Relaxed surfaces of Sr6V3Ti2O16 (I4/mmm)

Miller indices refer to the conventional cell with roughly a = 3.9 Å, c = 43.4 Å. A slab's termination, or an adsorbate's site, needn't be the most stable one. Unless it was free, the lattice is the bulk crystal's, which may come from another functional.

A (001) slab (16 O, 6 Sr, 2 Ti and 3 V atoms, net moment 0.9 μB), relaxed in RPBE:
27
Lattice="3.9224 0 0 0 3.9224 0 0 0 35.1457" pbc="T T F"
O 0 0 7.713
Sr 1.961 1.961 7.914
Ti 0 0 9.658
O 1.961 0 9.701
O 0 1.961 9.701
O 0 0 11.73
Sr 1.961 1.961 11.76
V 0 0 13.68
O 1.961 0 13.683
O 0 1.961 13.683
O 0 0 15.631
Sr 1.961 1.961 15.631
V 0 0 17.573
O 1.961 0 17.573
O 0 1.961 17.573
O 0 0 19.515
Sr 1.961 1.961 19.514
V 0 0 21.465
O 1.961 0 21.462
O 0 1.961 21.462
O 0 0 23.416
Sr 1.961 1.961 23.386
O 1.961 0 25.445
O 0 1.961 25.445
Ti 0 0 25.488
Sr 1.961 1.961 27.232
O 0 0 27.433

A (001) slab with H added as an adsorbate (1 H, 32 O, 12 Sr, 4 Ti and 6 V atoms, net moment 2.9 μB), relaxed in RPBE with the first 44 atoms held:
55
Lattice="3.9224 3.9224 0 -3.9224 3.9224 0 0 0 35.1457" pbc="T T F"
O 0 0 6.463
O 0 3.922 6.463
Sr -1.961 1.961 6.664
Sr 1.961 1.961 6.664
Ti 0 0 8.408
Ti 0 3.922 8.408
O 0 1.961 8.451
O -1.961 3.922 8.451
O 1.961 3.922 8.451
O 0 5.884 8.451
O 0 0 10.48
Sr -1.961 1.961 10.51
Sr 1.961 1.961 10.51
O 0 3.922 10.48
V 0 0 12.43
O 0 1.961 12.433
O -1.961 3.922 12.433
V 0 3.922 12.43
O 1.961 3.922 12.433
O 0 5.884 12.433
O 0 0 14.381
Sr -1.961 1.961 14.381
Sr 1.961 1.961 14.381
O 0 3.922 14.381
V 0 0 16.323
O 0 1.961 16.323
O -1.961 3.922 16.323
V 0 3.922 16.323
O 1.961 3.922 16.323
O 0 5.884 16.323
O 0 0 18.265
Sr -1.961 1.961 18.264
Sr 1.961 1.961 18.264
O 0 3.922 18.265
V 0 0 20.215
O 0 1.961 20.212
O -1.961 3.922 20.212
V 0 3.922 20.215
O 1.961 3.922 20.212
O 0 5.884 20.212
Sr -1.961 1.961 22.136
Sr 1.961 1.961 22.136
O 0 0 22.166
O 0 3.922 22.166
Ti 0 0 23.976
O 0 1.921 24.293
O -2.001 3.923 24.293
Ti 0 3.922 24.274
O 2.001 3.923 24.293
O 0 5.924 24.293
Sr -1.962 1.961 26.022
Sr 1.962 1.961 26.022
O 0 3.923 26.205
O 0 0 26.86
H 0 0 27.833

A (001) slab (32 O, 12 Sr, 4 Ti and 6 V atoms, net moment 2.1 μB), relaxed in RPBE with the first 44 atoms held:
54
Lattice="3.9224 3.9224 0 -3.9224 3.9224 0 0 0 35.1457" pbc="T T F"
O 0 0 6.463
O 0 3.922 6.463
Sr -1.961 1.961 6.664
Sr 1.961 1.961 6.664
Ti 0 0 8.408
Ti 0 3.922 8.408
O 0 1.961 8.451
O -1.961 3.922 8.451
O 1.961 3.922 8.451
O 0 5.884 8.451
O 0 0 10.48
Sr -1.961 1.961 10.51
Sr 1.961 1.961 10.51
O 0 3.922 10.48
V 0 0 12.43
O 0 1.961 12.433
O -1.961 3.922 12.433
V 0 3.922 12.43
O 1.961 3.922 12.433
O 0 5.884 12.433
O 0 0 14.381
Sr -1.961 1.961 14.381
Sr 1.961 1.961 14.381
O 0 3.922 14.381
V 0 0 16.323
O 0 1.961 16.323
O -1.961 3.922 16.323
V 0 3.922 16.323
O 1.961 3.922 16.323
O 0 5.884 16.323
O 0 0 18.265
Sr -1.961 1.961 18.264
Sr 1.961 1.961 18.264
O 0 3.922 18.265
V 0 0 20.215
O 0 1.961 20.212
O -1.961 3.922 20.212
V 0 3.922 20.215
O 1.961 3.922 20.212
O 0 5.884 20.212
Sr -1.961 1.961 22.136
Sr 1.961 1.961 22.136
O 0 0 22.166
O 0 3.922 22.166
Ti 0 0 24.24
O 0 1.961 24.198
O -1.961 3.923 24.198
Ti 0 3.922 24.242
O 1.961 3.923 24.198
O 0 5.884 24.198
Sr -1.962 1.961 25.984
Sr 1.962 1.961 25.984
O 0 0 26.185
O 0 3.923 26.186

A (001) slab with OH added as an adsorbate (1 H, 33 O, 12 Sr, 4 Ti and 6 V atoms, net moment 0.1 μB), relaxed in RPBE with the first 44 atoms held:
56
Lattice="3.9224 3.9224 0 -3.9224 3.9224 0 0 0 35.1457" pbc="T T F"
O 0 0 6.463
O 0 3.922 6.463
Sr -1.961 1.961 6.664
Sr 1.961 1.961 6.664
Ti 0 0 8.408
Ti 0 3.922 8.408
O 0 1.961 8.451
O -1.961 3.922 8.451
O 1.961 3.922 8.451
O 0 5.884 8.451
O 0 0 10.48
Sr -1.961 1.961 10.51
Sr 1.961 1.961 10.51
O 0 3.922 10.48
V 0 0 12.43
O 0 1.961 12.433
O -1.961 3.922 12.433
V 0 3.922 12.43
O 1.961 3.922 12.433
O 0 5.884 12.433
O 0 0 14.381
Sr -1.961 1.961 14.381
Sr 1.961 1.961 14.381
O 0 3.922 14.381
V 0 0 16.323
O 0 1.961 16.323
O -1.961 3.922 16.323
V 0 3.922 16.323
O 1.961 3.922 16.323
O 0 5.884 16.323
O 0 0 18.265
Sr -1.961 1.961 18.264
Sr 1.961 1.961 18.264
O 0 3.922 18.265
V 0 0 20.215
O 0 1.961 20.212
O -1.961 3.922 20.212
V 0 3.922 20.215
O 1.961 3.922 20.212
O 0 5.884 20.212
Sr -1.961 1.961 22.136
Sr 1.961 1.961 22.136
O 0 0 22.166
O 0 3.922 22.166
O -0.269 5.882 23.99
O -1.955 3.65 24.191
O 1.966 4.175 24.206
O 0.239 1.949 24.407
Ti -3.862 3.863 24.423
Ti 0.052 4.012 24.417
O -0.002 4.224 26.201
O 0.022 7.541 26.21
Sr -1.752 1.986 26.342
Sr 1.905 1.988 26.392
O 0.063 2.021 28.064
H 0.05 1.402 28.809

A (001) slab with OH added as an adsorbate (1 H, 33 O, 12 Sr, 4 Ti and 6 V atoms, net moment 0.2 μB), relaxed in RPBE with the first 44 atoms held:
56
Lattice="3.9224 3.9224 0 -3.9224 3.9224 0 0 0 35.1457" pbc="T T F"
O 0 0 6.463
O 0 3.922 6.463
Sr -1.961 1.961 6.664
Sr 1.961 1.961 6.664
Ti 0 0 8.408
Ti 0 3.922 8.408
O 0 1.961 8.451
O -1.961 3.922 8.451
O 1.961 3.922 8.451
O 0 5.884 8.451
O 0 0 10.48
Sr -1.961 1.961 10.51
Sr 1.961 1.961 10.51
O 0 3.922 10.48
V 0 0 12.43
O 0 1.961 12.433
O -1.961 3.922 12.433
V 0 3.922 12.43
O 1.961 3.922 12.433
O 0 5.884 12.433
O 0 0 14.381
Sr -1.961 1.961 14.381
Sr 1.961 1.961 14.381
O 0 3.922 14.381
V 0 0 16.323
O 0 1.961 16.323
O -1.961 3.922 16.323
V 0 3.922 16.323
O 1.961 3.922 16.323
O 0 5.884 16.323
O 0 0 18.265
Sr -1.961 1.961 18.264
Sr 1.961 1.961 18.264
O 0 3.922 18.265
V 0 0 20.215
O 0 1.961 20.212
O -1.961 3.922 20.212
V 0 3.922 20.215
O 1.961 3.922 20.212
O 0 5.884 20.212
Sr -1.961 1.961 22.136
Sr 1.961 1.961 22.136
O 0 0 22.166
O 0 3.922 22.166
O 1.962 3.944 24.144
O 0.021 5.884 24.144
O -0.015 1.963 24.228
O -1.96 3.908 24.228
Ti 0.007 3.93 24.392
Ti 3.911 3.911 24.391
Sr -1.959 1.963 26.146
O 3.863 3.863 26.21
O 0.056 3.979 26.213
Sr 1.955 1.955 26.413
O 1.698 1.698 28.643
H 1.652 1.652 29.607
